Relaxed structures from a DFT study of Pb on C's site in SiC (P63mc)

They can include metastable forms and reference structures, such as a clean host or a free molecule. Learned potentials proposed many of the starting structures, and made any amorphous part.

A periodic cell (C47PbSi48), relaxed in r2SCAN:
96
Lattice="0 0 10.0772 9.2335 5.3309 0 0 10.6619 0" pbc="T T T"
Si 4.636 2.676 0.008
Si 0.001 5.32 0.002
Si 3.098 5.34 0.008
Si 6.165 5.336 0.002
Si 1.54 7.974 0.008
Si 4.599 8.008 0.007
Si 3.07 10.667 0.002
Si 6.138 10.672 0.008
Si 7.696 13.306 0.007
C 1.597 2.698 1.785
C 7.636 8.029 1.782
C 0 10.593 1.782
C 4.631 2.674 1.888
C 0 5.317 1.895
C 3.093 5.337 1.888
C 6.167 5.337 1.896
C 1.539 7.979 1.888
C 4.603 8.005 1.887
C 3.067 10.667 1.895
C 6.141 10.67 1.888
C 7.696 13.31 1.887
Si 9.231 7.106 2.083
Si 3.088 1.79 2.508
Si 1.556 4.443 2.508
Si 4.626 4.447 2.521
Si -0.001 7.095 2.521
Si 3.077 7.106 2.522
Si 6.144 7.122 2.508
Si 1.532 9.754 2.508
Si 4.605 9.779 2.521
Si 7.675 9.775 2.508
Si 6.155 12.439 2.522
Si 7.701 15.086 2.508
Pb 0.001 1.777 4.399
C 1.604 4.534 4.41
C 4.632 4.45 4.413
C 0.001 7.089 4.413
C 3.079 7.106 4.407
C 6.045 7.121 4.41
C 1.588 9.666 4.41
C 4.601 9.782 4.413
C 7.626 9.867 4.41
C 3.191 12.447 4.41
C 6.156 12.441 4.407
C 7.651 15.002 4.41
Si 0 5.322 5.035
Si 6.165 5.335 5.034
Si 3.125 5.378 5.037
Si 1.558 7.929 5.037
Si 4.555 8.014 5.037
Si 3.071 10.665 5.035
Si 6.108 10.71 5.037
Si 4.683 13.344 5.037
Si 7.679 13.264 5.037
Si 1.882 2.861 5.181
Si 7.356 8.195 5.18
Si 0.005 10.269 5.18
C 0.001 5.325 6.92
C 3.099 5.343 6.927
C 6.162 5.333 6.92
C 1.541 7.971 6.928
C 4.598 8.007 6.928
C 3.074 10.664 6.92
C 6.136 10.675 6.927
C 4.639 13.338 6.927
C 7.696 13.304 6.928
C 1.604 2.702 7.021
C 7.631 8.033 7.021
C 0.001 10.587 7.02
Si 0.002 3.563 7.556
Si 3.136 3.586 7.6
Si 1.549 6.203 7.562
Si 4.628 6.234 7.562
Si 7.689 6.215 7.556
Si 0.003 8.82 7.6
Si 3.062 8.885 7.562
Si 6.102 8.918 7.6
Si 1.548 11.546 7.557
Si 7.688 11.534 7.562
Si 4.609 11.566 7.562
Si 6.175 14.216 7.562
C 0.002 3.556 9.438
C 7.695 6.218 9.438
C 1.543 11.549 9.438
C 3.133 3.584 9.456
C 1.548 6.203 9.456
C 4.63 6.234 9.457
C 0.003 8.824 9.455
C 3.062 8.888 9.456
C 6.105 8.916 9.455
C 7.69 11.534 9.456
C 4.607 11.565 9.456
C 6.176 14.219 9.457
Si 1.582 2.689 10.01
Si 7.653 8.021 10.008
Si 0.001 10.612 10.009

A periodic cell (C47PbSi48, charge +2), relaxed in r2SCAN:
96
Lattice="0 0 10.0772 9.2335 5.3309 0 0 10.6619 0" pbc="T T T"
Si 0.005 5.326 0.01
Si 3.1 5.346 0.018
Si 6.16 5.333 0.013
Si 1.544 7.98 0.017
Si 4.601 8.005 0.015
Si 3.076 10.667 0.009
Si 6.145 10.673 0.017
Si 4.641 13.338 0.018
Si 7.695 13.307 0.015
C 1.604 2.703 1.787
C 7.638 8.022 1.79
C 9.227 15.925 1.786
C 0.003 5.32 1.905
C 3.095 5.345 1.899
C 6.164 5.335 1.906
C 1.536 7.99 1.903
C 4.608 8.006 1.896
C 3.07 10.67 1.904
C 6.15 10.66 1.902
C 4.637 13.334 1.9
C 7.698 13.311 1.896
Si 0.006 1.776 2.03
Si 3.096 1.793 2.505
Si 4.624 4.446 2.526
Si 1.562 4.451 2.506
Si 3.077 7.117 2.519
Si 6.142 7.115 2.502
Si 1.525 9.773 2.492
Si 4.606 9.777 2.523
Si 7.689 9.76 2.492
Si 6.161 12.431 2.519
Si 9.232 12.428 2.524
Si 7.693 15.084 2.502
Pb 0.034 1.791 4.368
C 4.62 4.446 4.42
C 1.605 4.54 4.416
C 3.062 7.147 4.41
C 6.053 7.097 4.415
C 7.705 9.735 4.415
C 1.51 9.801 4.414
C 4.595 9.778 4.421
C 6.17 12.4 4.41
C 9.225 12.42 4.421
C 3.18 12.452 4.416
C 7.625 15.007 4.414
Si 0.024 5.319 5.06
Si 6.132 5.315 5.06
Si 3.117 5.393 5.052
Si 1.522 7.956 5.06
Si 4.538 8.023 5.058
Si 3.074 10.69 5.059
Si 6.108 10.67 5.061
Si 7.672 13.244 5.057
Si 4.681 13.333 5.053
Si 1.91 2.893 5.223
Si 7.272 8.145 5.259
Si 9.139 15.557 5.251
C 0.005 5.328 6.934
C 6.154 5.329 6.935
C 3.098 5.351 6.935
C 1.539 7.989 6.936
C 4.602 8.008 6.939
C 3.077 10.668 6.933
C 6.149 10.664 6.936
C 4.643 13.334 6.935
C 7.696 13.307 6.938
C 1.612 2.709 7.041
C 7.653 8.012 7.03
C 9.225 15.945 7.029
Si 0.019 3.572 7.578
Si 3.148 3.595 7.617
Si 1.552 6.21 7.577
Si 4.624 6.234 7.58
Si 7.669 6.202 7.592
Si 0 8.813 7.621
Si 3.065 8.893 7.579
Si 6.096 8.919 7.622
Si 7.695 11.534 7.579
Si 1.562 11.556 7.575
Si 4.614 11.566 7.577
Si 6.172 14.213 7.58
C 1.545 11.552 9.449
C 0.005 3.558 9.45
C 3.141 3.59 9.467
C 1.549 6.21 9.468
C 4.631 6.235 9.468
C 7.692 6.216 9.455
C 0.004 8.831 9.463
C 3.067 8.89 9.467
C 6.115 8.912 9.465
C 7.694 11.537 9.467
C 4.614 11.563 9.468
C 6.177 14.219 9.468
Si 1.593 2.696 10.009
Si 7.658 8.018 10.01
Si 0.001 10.615 10.008

A periodic cell (C47PbSi48, charge +2, atomic moments summing to 1.3 μB), relaxed in r2SCAN:
96
Lattice="0 0 10.0772 9.2335 5.3309 0 0 10.6619 0" pbc="T T T"
Si 0.002 5.326 0
Si 3.095 5.343 0.004
Si 6.161 5.333 0.001
Si 1.543 7.976 0.007
Si 4.599 8.004 0.007
Si 3.075 10.664 0
Si 6.141 10.674 0.006
Si 4.637 13.335 0.004
Si 7.694 13.307 0.007
C 1.605 2.703 1.774
C 7.639 8.03 1.781
C 0.002 10.596 1.782
C 4.631 2.673 1.887
C 0.001 5.32 1.895
C 3.092 5.338 1.887
C 6.167 5.336 1.897
C 1.539 7.983 1.889
C 4.607 8.004 1.889
C 3.07 10.667 1.895
C 6.145 10.668 1.889
C 7.697 13.314 1.89
Si 0.009 1.782 2.014
Si 3.09 1.789 2.488
Si 1.556 4.446 2.488
Si 4.626 4.447 2.513
Si 0 7.098 2.515
Si 3.079 7.109 2.509
Si 6.146 7.12 2.492
Si 1.535 9.758 2.492
Si 4.608 9.778 2.514
Si 7.679 9.776 2.491
Si 6.157 12.438 2.509
Si 7.7 15.089 2.493
C 4.629 4.449 4.41
C 1.574 4.495 4.404
C 3.077 7.11 4.4
C 6.09 7.114 4.408
Pb 9.226 7.104 4.35
C 1.569 9.713 4.408
C 4.604 9.779 4.411
C 7.657 9.828 4.407
C 3.142 12.441 4.404
C 6.157 12.436 4.4
C 9.232 12.423 4.411
C 7.668 15.044 4.409
Si -0.001 5.332 5.049
Si 6.155 5.33 5.05
Si 3.124 5.373 5.043
Si 1.55 7.933 5.046
Si 4.556 8.015 5.044
Si 3.079 10.659 5.049
Si 6.106 10.703 5.046
Si 4.677 13.345 5.043
Si 7.681 13.264 5.044
Si 1.925 2.887 5.227
Si 7.314 8.216 5.236
Si 0.001 10.222 5.237
C 0 5.329 6.924
C 3.093 5.341 6.924
C 6.157 5.33 6.924
C 1.541 7.977 6.927
C 4.601 8.003 6.926
C 3.077 10.662 6.924
C 6.141 10.671 6.927
C 4.634 13.334 6.924
C 7.694 13.308 6.927
C 1.586 2.691 7.012
C 7.642 8.025 7.024
C 0 10.6 7.025
Si -0.001 3.576 7.569
Si 3.144 3.591 7.604
Si 1.547 6.206 7.568
Si 4.625 6.232 7.568
Si 7.676 6.207 7.572
Si 0.001 8.809 7.612
Si 3.064 8.884 7.569
Si 6.093 8.921 7.611
Si 1.559 11.536 7.57
Si 7.688 11.537 7.569
Si 4.611 11.562 7.568
Si 6.172 14.215 7.568
C 0.003 3.558 9.44
C 7.694 6.218 9.442
C 1.545 11.549 9.44
C 3.13 3.583 9.45
C 1.548 6.206 9.457
C 4.628 6.232 9.457
C 0.003 8.827 9.457
C 3.065 8.887 9.457
C 6.108 8.914 9.457
C 7.691 11.537 9.457
C 4.61 11.563 9.457
C 6.173 14.218 9.457
Si 1.586 2.692 9.996
Si 7.652 8.022 9.999
Si 0.002 10.612 10

A periodic cell (C47PbSi48, charge +4), relaxed in r2SCAN:
96
Lattice="0 0 10.0772 9.2335 5.3309 0 0 10.6619 0" pbc="T T T"
Si 3.092 5.347 0
Si 6.155 5.329 0.003
Si 1.545 7.977 0.01
Si 4.598 8 0.008
Si 6.143 10.675 0.008
Si 4.638 13.33 0
Si 7.689 13.307 0.011
C 1.619 2.712 1.754
C 7.646 8.027 1.786
C 0.003 10.606 1.79
C 4.631 2.673 1.887
C 0.002 5.322 1.896
C 3.093 5.339 1.887
C 6.166 5.336 1.899
C 1.539 7.988 1.894
C 4.612 8.003 1.893
C 3.072 10.666 1.895
C 6.149 10.664 1.893
C 7.698 13.318 1.895
Si 0.03 1.799 1.957
Si 3.091 1.788 2.464
Si 1.556 4.448 2.465
Si 4.626 4.447 2.504
Si 0 7.099 2.51
Si 3.079 7.112 2.498
Si 6.15 7.116 2.48
Si 1.535 9.765 2.479
Si 4.61 9.777 2.509
Si 7.685 9.774 2.478
Si 6.159 12.436 2.498
Si 7.699 15.094 2.482
Pb 9.232 7.094 4.319
C 1.537 4.448 4.393
C 4.626 4.447 4.406
C 3.07 7.116 4.395
C 6.136 7.105 4.405
C 1.537 9.772 4.405
C 4.6 9.776 4.41
C 7.693 9.77 4.404
C 3.079 12.431 4.393
C 6.157 12.425 4.395
C 9.227 12.421 4.411
C 7.682 15.084 4.407
Si 3.127 5.374 5.048
Si 4.678 13.348 5.048
Si 6.147 5.324 5.064
Si 1.534 7.932 5.059
Si 4.553 8.019 5.053
Si 3.078 10.655 5.064
Si 6.097 10.691 5.058
Si 9.229 10.664 5.064
Si 7.682 13.26 5.053
Si 2.005 2.935 5.274
Si 7.267 8.228 5.29
Si 9.22 15.504 5.298
C 3.084 5.338 6.918
C 6.151 5.326 6.929
C 1.537 7.982 6.93
C 4.601 7.998 6.927
C 3.077 10.658 6.928
C 6.144 10.665 6.929
C 9.231 10.662 6.927
C 4.627 13.326 6.919
C 7.69 13.31 6.928
C 1.555 2.673 6.992
C 7.65 8.014 7.033
C 9.228 15.938 7.041
Si 3.155 3.597 7.607
Si 1.541 6.208 7.575
Si 4.622 6.229 7.575
Si 7.663 6.198 7.59
Si 3.064 8.881 7.577
Si 6.082 8.922 7.625
Si 9.225 8.917 7.579
Si 1.563 11.524 7.58
Si 7.686 11.538 7.577
Si 4.61 11.555 7.575
Si 9.231 14.129 7.631
Si 6.168 14.213 7.575
C 0.003 3.559 9.44
C 3.127 3.581 9.442
C 7.689 6.215 9.45
C 1.545 11.549 9.441
C 1.545 6.209 9.458
C 4.625 6.229 9.458
C 0.001 8.83 9.468
C 3.067 8.885 9.46
C 6.11 8.911 9.464
C 7.69 11.539 9.46
C 4.612 11.559 9.458
C 6.17 14.216 9.458
Si 1.588 2.693 9.978
Si 7.653 8.019 9.994
Si -0.001 10.614 9.996
Si 0 5.33 10.075
Si 3.078 10.661 10.075

A periodic cell (C47PbSi48, charge +4, atomic moments summing to 1.2 μB), relaxed in r2SCAN:
96
Lattice="0 0 10.0772 9.2335 5.3309 0 0 10.6619 0" pbc="T T T"
Si 3.093 5.348 0.005
Si 6.154 5.328 0.001
Si 1.55 7.98 0.005
Si 4.6 7.998 0.003
Si 6.148 10.678 0.003
Si 4.64 13.33 0.005
Si 7.689 13.309 0.005
C 1.589 2.695 1.814
C 7.651 8.019 1.812
C 9.231 15.942 1.815
Si 0.004 1.78 1.944
C 0.003 5.325 1.894
C 3.092 5.339 1.887
C 6.162 5.333 1.897
C 1.538 7.989 1.889
C 4.612 8.004 1.886
C 3.074 10.666 1.894
C 6.15 10.662 1.887
C 4.63 13.333 1.888
C 7.698 13.316 1.887
Si 4.621 4.444 2.51
Si 1.556 4.464 2.489
Si 0 7.102 2.51
Si 3.079 7.112 2.499
Si 6.135 7.109 2.485
Si 1.544 9.76 2.481
Si 4.612 9.775 2.508
Si 7.687 9.783 2.479
Si 3.103 12.442 2.488
Si 6.159 12.434 2.499
Si 7.684 15.081 2.489
Pb 0.01 1.776 4.361
C 4.625 4.448 4.409
C 1.58 4.51 4.402
C 3.073 7.128 4.394
C 6.099 7.102 4.403
C 1.539 9.773 4.401
C 4.601 9.777 4.408
C 7.699 9.772 4.4
C 3.139 12.441 4.402
C 6.161 12.417 4.394
C 9.229 12.424 4.409
C 7.651 15.037 4.404
Si 3.127 5.384 5.048
Si 4.679 13.343 5.049
Si 0.013 5.336 5.06
Si 6.139 5.317 5.061
Si 1.537 7.934 5.054
Si 4.539 8.024 5.051
Si 3.082 10.67 5.06
Si 6.095 10.695 5.055
Si 7.675 13.244 5.05
Si 1.966 2.924 5.23
Si 9.192 15.479 5.249
Si 7.224 8.234 5.253
C 0.004 5.333 6.926
C 3.092 5.344 6.926
C 6.153 5.328 6.928
C 1.542 7.987 6.927
C 4.606 8.002 6.927
C 3.082 10.662 6.926
C 6.15 10.666 6.927
C 4.635 13.331 6.926
C 7.694 13.311 6.928
C 1.581 2.689 7.001
C 7.675 8.005 6.99
C 9.232 15.959 6.998
Si 0.011 3.586 7.569
Si 3.15 3.594 7.608
Si 1.55 6.21 7.573
Si 4.624 6.229 7.574
Si 7.666 6.198 7.574
Si 0.001 8.805 7.612
Si 3.068 8.887 7.573
Si 6.09 8.923 7.61
Si 1.57 11.54 7.568
Si 7.694 11.539 7.574
Si 4.614 11.562 7.573
Si 6.169 14.213 7.574
C 0.004 3.558 9.442
C 7.693 6.217 9.444
C 1.545 11.55 9.443
C 3.123 3.579 9.462
C 1.547 6.212 9.457
C 4.628 6.229 9.457
C 0.003 8.842 9.461
C 3.071 8.888 9.457
C 6.123 8.905 9.458
C 7.695 11.54 9.457
C 4.615 11.559 9.457
C 6.17 14.217 9.458
Si 1.582 2.689 9.992
Si 7.661 8.016 9.991
Si 0.001 10.62 9.992
Si 0.004 5.335 10.076
Si 3.083 10.661 10.075

A periodic cell (C47PbSi48, charge -2), relaxed in r2SCAN:
96
Lattice="0 0 10.0772 9.2335 5.3309 0 0 10.6619 0" pbc="T T T"
Si 4.64 2.678 0.004
Si 3.102 5.343 0.004
Si 1.543 7.98 0.001
Si 4.606 8.013 -0.001
Si 6.144 10.672 0.001
Si 7.705 13.309 -0.001
C 1.597 2.698 1.791
C 7.639 8.03 1.781
C 0.003 10.595 1.781
C 4.631 2.674 1.887
C 0.004 5.319 1.885
C 3.093 5.338 1.886
C 6.164 5.335 1.886
C 1.541 7.982 1.884
C 4.604 8.005 1.883
C 3.071 10.67 1.884
C 6.145 10.669 1.884
C 7.697 13.311 1.882
Si 9.232 7.106 2.13
Si 3.087 1.788 2.513
Si 1.554 4.443 2.514
Si 4.628 4.448 2.526
Si 0.001 7.093 2.523
Si 3.078 7.108 2.532
Si 6.145 7.119 2.511
Si 1.536 9.76 2.509
Si 4.605 9.781 2.524
Si 7.681 9.775 2.51
Si 6.157 12.438 2.532
Si 7.7 15.089 2.511
C 4.629 4.449 4.413
C 1.591 4.532 4.407
C 0.001 7.083 4.405
C 3.071 7.107 4.414
C 6.035 7.107 4.395
C 1.603 9.68 4.394
C 4.596 9.786 4.407
C 7.644 9.873 4.394
C 3.183 12.438 4.406
C 6.153 12.433 4.414
C 7.633 15 4.396
Pb 9.175 7.074 4.481
Si 6.161 5.333 5.029
Si 3.12 5.367 5.043
Si 1.539 7.951 5.046
Si 4.568 8.022 5.049
Si 3.07 10.662 5.032
Si 6.118 10.684 5.046
Si 9.23 10.654 5.032
Si 4.67 13.344 5.043
Si 7.694 13.271 5.049
Si 1.876 2.858 5.186
Si 7.283 8.232 5.213
Si 0 10.187 5.213
C 0.001 5.324 6.923
C 3.096 5.342 6.929
C 6.167 5.336 6.919
C 1.551 7.965 6.93
C 4.589 8.002 6.932
C 3.073 10.664 6.923
C 6.135 10.687 6.931
C 4.637 13.336 6.929
C 7.686 13.3 6.932
C 1.599 2.699 7.026
C 7.644 8.033 7.038
C 0.006 10.6 7.038
Si 1.538 0.895 7.555
Si 0.007 3.548 7.555
Si 3.132 3.584 7.573
Si 1.558 6.207 7.562
Si 4.623 6.242 7.553
Si 7.707 6.225 7.56
Si 0.005 8.819 7.555
Si 3.068 8.874 7.557
Si 6.1 8.921 7.556
Si 7.681 11.545 7.556
Si 4.617 11.57 7.562
Si 6.18 14.208 7.554
C 0.01 3.562 9.441
C 3.137 3.587 9.447
C 7.694 6.218 9.444
C 0.01 8.828 9.438
C 6.112 8.92 9.439
C 1.552 11.553 9.44
C 1.552 6.206 9.457
C 4.634 6.237 9.452
C 3.068 8.893 9.455
C 7.698 11.536 9.454
C 4.613 11.566 9.457
C 6.181 14.22 9.452
Si 1.583 2.69 10.013
Si 7.659 8.022 10.005
Si 0.006 10.617 10.004
Si 0.007 5.323 10.075
Si 6.167 5.337 10.075
Si 3.076 10.671 10.075

A periodic cell (C47PbSi48, charge -1, atomic moments summing to 0.3 μB), relaxed in r2SCAN:
96
Lattice="0 0 10.0772 9.2335 5.3309 0 0 10.6619 0" pbc="T T T"
Si 4.637 2.677 0.005
Si 0.004 5.322 0
Si 3.099 5.341 0.005
Si 6.166 5.336 -0.001
Si 1.541 7.977 0.004
Si 4.603 8.01 0.003
Si 3.072 10.668 0
Si 6.141 10.672 0.004
Si 7.7 13.307 0.003
C 1.596 2.697 1.788
C 7.638 8.029 1.782
C 0.001 10.595 1.783
C 4.631 2.673 1.887
C 0.002 5.319 1.89
C 3.093 5.337 1.886
C 6.165 5.335 1.89
C 1.54 7.98 1.886
C 4.604 8.005 1.885
C 3.069 10.668 1.889
C 6.143 10.669 1.886
C 7.697 13.311 1.885
Si 9.231 7.106 2.113
Si 3.088 1.788 2.511
Si 1.554 4.444 2.511
Si 4.627 4.447 2.523
Si 0.001 7.094 2.523
Si 3.078 7.107 2.527
Si 6.145 7.12 2.51
Si 1.534 9.757 2.509
Si 4.605 9.78 2.523
Si 7.678 9.776 2.509
Si 6.156 12.438 2.527
Si 7.7 15.088 2.51
C 4.631 4.45 4.413
C 1.597 4.535 4.408
C 0.001 7.087 4.41
C 3.076 7.106 4.41
C 6.041 7.114 4.403
Pb 9.206 7.094 4.437
C 1.596 9.673 4.403
C 4.6 9.784 4.41
C 7.635 9.871 4.402
C 3.188 12.441 4.407
C 6.155 12.438 4.41
C 7.642 15.002 4.403
Si 6.163 5.335 5.032
Si 3.123 5.372 5.041
Si 1.55 7.939 5.041
Si 4.562 8.018 5.043
Si 3.071 10.663 5.034
Si 6.113 10.699 5.041
Si 9.232 10.654 5.033
Si 4.676 13.345 5.041
Si 7.686 13.268 5.043
Si 1.887 2.865 5.186
Si 7.322 8.213 5.195
Si 0.003 10.229 5.195
C 0.001 5.324 6.922
C 3.097 5.343 6.929
C 6.164 5.335 6.92
C 1.546 7.969 6.928
C 4.593 8.005 6.93
C 3.073 10.664 6.922
C 6.135 10.68 6.929
C 4.638 13.336 6.929
C 7.691 13.302 6.93
C 1.6 2.7 7.025
C 7.637 8.033 7.029
C 0.004 10.593 7.028
Si 1.542 0.89 7.556
Si 0.004 3.555 7.556
Si 3.133 3.584 7.585
Si 1.553 6.205 7.562
Si 4.625 6.238 7.557
Si 7.698 6.22 7.557
Si 0.003 8.819 7.578
Si 3.065 8.879 7.559
Si 6.101 8.919 7.578
Si 7.684 11.54 7.558
Si 4.613 11.567 7.562
Si 6.178 14.212 7.557
C 0.005 3.559 9.44
C 7.694 6.218 9.441
C 0.006 8.826 9.446
C 6.108 8.918 9.446
C 1.547 11.551 9.44
C 3.134 3.585 9.45
C 1.549 6.204 9.457
C 4.632 6.235 9.454
C 3.065 8.89 9.455
C 7.693 11.535 9.455
C 4.61 11.565 9.457
C 6.178 14.219 9.454
Si 1.582 2.689 10.011
Si 7.656 8.021 10.007
Si 0.003 10.615 10.007

A periodic cell (C47PbSi48, charge +3, atomic moments summing to 0.6 μB), relaxed in r2SCAN:
96
Lattice="0 0 10.0772 9.2335 5.3309 0 0 10.6619 0" pbc="T T T"
Si 0.008 5.33 0.006
Si 3.102 5.347 0.009
Si 6.163 5.332 0.01
Si 1.55 7.98 0.015
Si 4.605 8.004 0.014
Si 3.083 10.665 0.005
Si 6.15 10.676 0.015
Si 4.645 13.335 0.009
Si 7.697 13.309 0.015
C 1.623 2.712 1.77
C 7.652 8.025 1.794
C 0.005 10.605 1.794
C 0.009 5.323 1.902
C 3.101 5.344 1.893
C 6.171 5.337 1.905
C 1.544 7.991 1.901
C 4.617 8.006 1.897
C 3.077 10.67 1.901
C 6.156 10.664 1.9
C 4.641 13.336 1.893
C 7.704 13.317 1.897
Si 0.034 1.795 1.99
Si 3.102 1.792 2.485
Si 4.631 4.448 2.516
Si 1.567 4.454 2.486
Si 0.006 7.1 2.519
Si 3.085 7.116 2.51
Si 6.152 7.117 2.494
Si 1.537 9.77 2.489
Si 4.614 9.779 2.518
Si 7.693 9.77 2.488
Si 6.166 12.436 2.51
Si 7.702 15.091 2.496
Pb 0.006 1.771 4.343
C 4.627 4.447 4.414
C 1.581 4.502 4.406
C 3.072 7.132 4.404
C 6.097 7.102 4.414
C 1.53 9.786 4.412
C 4.602 9.777 4.417
C 7.704 9.755 4.412
C 3.142 12.443 4.405
C 6.168 12.414 4.404
C 9.231 12.422 4.418
C 7.656 15.041 4.415
Si 0.016 5.329 5.063
Si 6.143 5.319 5.064
Si 3.124 5.382 5.05
Si 1.533 7.945 5.062
Si 4.549 8.021 5.058
Si 3.081 10.673 5.063
Si 6.106 10.682 5.062
Si 4.681 13.34 5.051
Si 7.681 13.252 5.057
Si 1.943 2.905 5.233
Si 7.269 8.193 5.281
Si 9.185 15.528 5.279
C 0.006 5.33 6.932
C 3.095 5.346 6.928
C 6.157 5.329 6.934
C 1.542 7.986 6.935
C 4.606 8.004 6.936
C 3.082 10.664 6.932
C 6.151 10.665 6.935
C 4.64 13.331 6.928
C 7.697 13.308 6.936
C 1.586 2.691 7.01
C 7.654 8.015 7.036
C 9.231 15.94 7.039
Si 0.009 3.58 7.579
Si 3.153 3.594 7.606
Si 1.552 6.209 7.578
Si 4.627 6.231 7.579
Si 7.671 6.2 7.593
Si 0.003 8.806 7.629
Si 3.069 8.888 7.58
Si 6.092 8.922 7.628
Si 1.566 11.54 7.578
Si 7.695 11.537 7.58
Si 4.617 11.562 7.577
Si 6.174 14.213 7.579
C 0.01 3.559 9.446
C 1.55 11.552 9.446
C 3.139 3.586 9.45
C 1.553 6.211 9.464
C 4.634 6.234 9.464
C 7.696 6.217 9.455
C 0.008 8.832 9.47
C 3.072 8.889 9.466
C 6.119 8.912 9.469
C 7.698 11.539 9.466
C 4.619 11.562 9.464
C 6.179 14.219 9.465
Si 1.598 2.697 9.993
Si 7.662 8.019 10.005
Si 0.006 10.617 10.005

A periodic cell (C47PbSi48, charge +3, atomic moments summing to 1.9 μB), relaxed in r2SCAN:
96
Lattice="0 0 10.0772 9.2335 5.3309 0 0 10.6619 0" pbc="T T T"
Si 0.001 5.333 0.011
Si 3.091 5.346 0.016
Si 6.154 5.33 0.011
Si 1.546 7.978 0.015
Si 4.598 8 0.015
Si 3.08 10.661 0.01
Si 6.144 10.677 0.015
Si 4.636 13.331 0.016
Si 7.689 13.309 0.015
C 1.583 2.691 1.828
C 7.649 8.022 1.827
C -0.001 10.609 1.826
C 4.626 2.672 1.898
C 0 5.324 1.906
C 3.089 5.335 1.898
C 6.161 5.334 1.907
C 1.538 7.984 1.896
C 4.607 8.003 1.897
C 3.072 10.665 1.905
C 6.145 10.667 1.896
C 7.696 13.316 1.897
Si 9.232 7.106 1.988
Si 4.62 4.444 2.525
Si 1.552 4.46 2.505
Si -0.001 7.102 2.525
Si 3.077 7.108 2.517
Si 6.131 7.111 2.506
Si 1.547 9.751 2.504
Si 4.611 9.776 2.525
Si 7.679 9.791 2.504
Si 3.1 12.441 2.505
Si 6.155 12.438 2.517
Si 7.685 15.082 2.506
C 4.628 4.449 4.422
C 1.576 4.504 4.416
C -0.001 7.095 4.421
C 3.077 7.109 4.409
C 6.082 7.112 4.417
Pb 9.232 7.102 4.392
C 1.577 9.707 4.415
C 4.605 9.779 4.421
C 7.655 9.839 4.415
C 3.151 12.439 4.415
C 6.156 12.438 4.409
C 7.662 15.039 4.417
Si 0 5.339 5.064
Si 6.15 5.328 5.065
Si 3.128 5.378 5.057
Si 1.554 7.925 5.058
Si 4.548 8.018 5.057
Si 3.085 10.658 5.064
Si 6.101 10.711 5.058
Si 4.683 13.348 5.057
Si 7.679 13.258 5.056
Si 1.959 2.907 5.227
Si 7.277 8.24 5.224
Si 0.003 10.182 5.223
C 0.001 5.332 6.936
C 3.091 5.341 6.938
C 6.155 5.33 6.936
C 1.541 7.98 6.938
C 4.602 8.003 6.938
C 3.079 10.661 6.936
C 6.143 10.672 6.938
C 4.633 13.334 6.938
C 7.693 13.311 6.938
C 1.577 2.687 7.007
C 7.658 8.019 7.006
C 0.001 10.619 7.005
Si 0.001 3.582 7.575
Si 3.143 3.591 7.616
Si 1.547 6.209 7.581
Si 4.624 6.231 7.581
Si 7.672 6.206 7.574
Si 0.002 8.813 7.614
Si 3.066 8.884 7.581
Si 6.094 8.922 7.614
Si 1.564 11.536 7.575
Si 7.689 11.54 7.581
Si 4.612 11.561 7.581
Si 6.17 14.215 7.581
C 0.001 3.557 9.453
C 3.118 3.577 9.472
C 1.545 6.209 9.467
C 4.625 6.229 9.468
C 7.693 6.218 9.452
C 0.001 8.84 9.469
C 3.068 8.887 9.467
C 6.118 8.908 9.47
C 1.543 11.549 9.453
C 7.692 11.54 9.467
C 4.611 11.56 9.467
C 6.169 14.218 9.468
Si 1.576 2.687 10.009
Si 7.657 8.018 10.008
Si 0 10.618 10.007

A periodic cell (C47PbSi48, charge +6), relaxed in r2SCAN:
96
Lattice="0 0 10.0772 9.2335 5.3309 0 0 10.6619 0" pbc="T T T"
Si 0 5.344 0.002
Si 6.143 5.322 0.002
Si 3.084 5.35 0.009
Si 1.551 7.979 0.006
Si 4.596 7.992 0.007
Si 3.09 10.653 0.001
Si 6.147 10.68 0.006
Si 4.637 13.322 0.009
Si 7.681 13.31 0.008
Si 9.231 7.106 1.832
C 1.565 2.68 1.865
C 4.623 2.669 1.89
C -0.001 5.327 1.898
C 3.086 5.333 1.89
C 6.157 5.331 1.899
C 1.536 7.987 1.887
C 4.611 8.001 1.889
C 7.666 8.01 1.864
C 3.075 10.662 1.897
C 6.147 10.662 1.886
C 7.696 13.318 1.889
C 9.232 15.959 1.864
Si 4.616 4.441 2.508
Si 1.547 4.472 2.485
Si 3.076 7.109 2.495
Si 6.123 7.1 2.486
Si 1.559 9.748 2.482
Si 4.615 9.772 2.509
Si 7.683 9.802 2.483
Si 3.107 12.43 2.484
Si 6.155 12.435 2.495
Si 9.232 12.437 2.509
Si 7.672 15.078 2.486
Pb 0.012 1.772 4.331
C 4.626 4.447 4.411
C 1.539 4.461 4.4
C 3.076 7.112 4.392
C 6.135 7.102 4.402
C 1.557 9.762 4.399
C 4.607 9.776 4.411
C 7.693 9.794 4.399
C 3.093 12.427 4.4
C 6.156 12.432 4.391
C 9.231 12.428 4.412
C 7.679 15.087 4.403
Si 6.144 5.323 5.074
Si 3.136 5.38 5.055
Si 1.549 7.916 5.056
Si 4.54 8.023 5.054
Si 3.091 10.652 5.072
Si 6.091 10.71 5.056
Si 9.232 10.676 5.072
Si 7.679 13.246 5.053
Si 4.687 13.353 5.055
Si 2.051 2.961 5.269
Si 7.203 8.281 5.255
Si 0.001 10.082 5.26
C 0 5.337 6.932
C 3.083 5.337 6.928
C 6.149 5.326 6.933
C 1.541 7.988 6.927
C 4.607 7.997 6.927
C 3.084 10.657 6.932
C 6.15 10.666 6.927
C 4.625 13.327 6.928
C 7.69 13.317 6.926
C 1.542 2.666 6.972
C 7.693 7.998 6.968
C 0.002 10.658 6.968
Si 0 3.595 7.569
Si 3.154 3.597 7.617
Si 1.543 6.212 7.579
Si 4.622 6.227 7.58
Si 7.659 6.198 7.567
Si 0 8.8 7.612
Si 3.07 8.884 7.579
Si 6.085 8.925 7.611
Si 1.576 11.527 7.569
Si 7.691 11.542 7.579
Si 4.614 11.555 7.579
Si 6.165 14.215 7.58
C 0.001 3.557 9.448
C 7.691 6.216 9.446
C 1.543 11.548 9.448
C 3.107 3.57 9.471
C 1.543 6.213 9.459
C 4.62 6.224 9.46
C 3.071 8.884 9.459
C 6.127 8.899 9.466
C 7.692 11.543 9.459
C 4.614 11.556 9.458
C 6.162 14.214 9.46
C 9.232 14.182 9.467
Si 1.572 2.684 9.982
Si 7.659 8.014 9.981
Si 9.232 15.952 9.981
